Relaxed surfaces of CdGa2Se2S2 (C2)

Miller indices refer to the conventional cell with roughly a = 7.9 Å, b = 10.4 Å, c = 5.6 Å, beta = 135.0°. A slab's termination, or an adsorbate's site, needn't be the most stable one. Unless it was free, the lattice is the bulk crystal's, which may come from another functional.

A (10-1) slab (4 Cd, 8 Ga, 8 S and 8 Se atoms), relaxed in r2SCAN+rVV10:
28
Lattice="5.549 0 0 0 10.354 0 0 0 26.0701" pbc="T T F"
Se 1.557 1.189 6.916
S 4.023 4.02 7.33
Ga 2.623 2.608 8.391
Cd 0.153 0.44 8.84
Ga 5.086 4.8 9.042
S 1.254 3.797 9.961
Se 4.054 6.728 9.954
Se 3.899 1.587 10.274
S 1.303 9.019 10.308
Ga 2.608 0.046 11.575
Cd 2.547 5.236 11.586
Ga 5.367 7.898 11.623
Se 1.183 1.529 12.849
S 3.86 9.042 12.908
S 4.018 3.865 13.162
Se 1.145 6.706 13.221
Ga 2.51 2.721 14.447
Cd 5.33 0.059 14.484
Ga 5.269 5.223 14.495
S 1.026 3.842 15.762
Se 3.978 6.764 15.797
Se 3.823 1.551 16.116
S 1.074 8.974 16.109
Ga 2.792 9.977 17.028
Cd 2.176 5.617 17.231
Ga 5.255 7.785 17.679
S 3.854 9.197 18.74
Se 0.771 6.366 19.154

A (100) slab (4 Cd, 8 Ga, 8 S and 8 Se atoms), relaxed in r2SCAN+rVV10:
28
Lattice="5.6693 0 0 0 10.354 0 0 0 25.6646" pbc="T T F"
S 3.948 1.107 6.954
Se 1.426 3.922 7.104
Ga 2.849 2.431 8.29
Cd 5.407 0.452 8.739
Ga 0.327 4.726 8.938
S 1.235 6.533 9.925
S 1.595 1.395 10.034
Se 4.266 3.602 9.987
Se 4.1 8.829 9.996
Ga 2.748 10.294 11.352
Cd 2.794 5.202 11.47
Ga 5.589 7.655 11.454
S 4.003 1.334 12.698
Se 1.501 8.848 12.807
Se 1.147 3.671 12.857
S 4.314 6.511 12.967
Cd 5.522 0.025 14.195
Ga 2.728 2.478 14.211
Ga 5.569 5.117 14.312
S 1.052 6.572 15.63
S 1.413 1.356 15.739
Se 4.217 3.652 15.669
Se 4.05 8.779 15.677
Ga 2.32 9.903 16.727
Cd 2.91 5.629 16.926
Ga 5.468 7.608 17.374
Se 1.222 9.099 18.56
S 4.369 6.284 18.711

A (10-1) slab (6 Cd, 12 Ga, 12 S and 12 Se atoms), relaxed in r2SCAN+rVV10 with the first 18 atoms held:
42
Lattice="5.549 0 0 0 10.354 0 0 0 31.738" pbc="T T F"
Se 1.17 1.524 12.858
S 3.847 9.002 12.905
S 4.03 3.825 13.165
Se 1.158 6.7 13.212
Cd 5.294 0.013 14.452
Ga 2.519 2.692 14.452
Ga 5.294 5.214 14.452
S 1.009 3.825 15.739
Se 3.881 6.7 15.692
Se 3.869 1.524 16.046
S 1.192 9.002 15.999
Ga 2.456 0.037 17.286
Cd 2.456 5.19 17.286
Ga 5.23 7.869 17.286
Se 1.042 1.524 18.526
S 3.719 9.002 18.573
S 3.903 3.825 18.833
Se 1.031 6.7 18.88
Se 1.563 1.165 6.922
S 4.028 3.992 7.33
Ga 2.625 2.588 8.396
Cd 0.146 0.429 8.841
Ga 5.092 4.78 9.037
Se 4.053 6.704 9.948
S 1.257 3.781 9.962
Se 3.897 1.567 10.283
S 1.303 9.007 10.306
Ga 2.594 0.035 11.59
Cd 2.566 5.203 11.592
Ga 5.364 7.883 11.61
Cd 5.183 0.026 20.146
Ga 2.385 2.706 20.128
Ga 5.156 5.212 20.148
S 0.898 3.83 21.432
Se 3.853 6.744 21.455
Se 3.696 1.527 21.79
S 0.944 8.958 21.776
Ga 2.658 9.957 22.7
Cd 2.055 5.606 22.897
Ga 5.125 7.765 23.342
S 3.721 9.169 24.408
Se 0.638 6.342 24.816
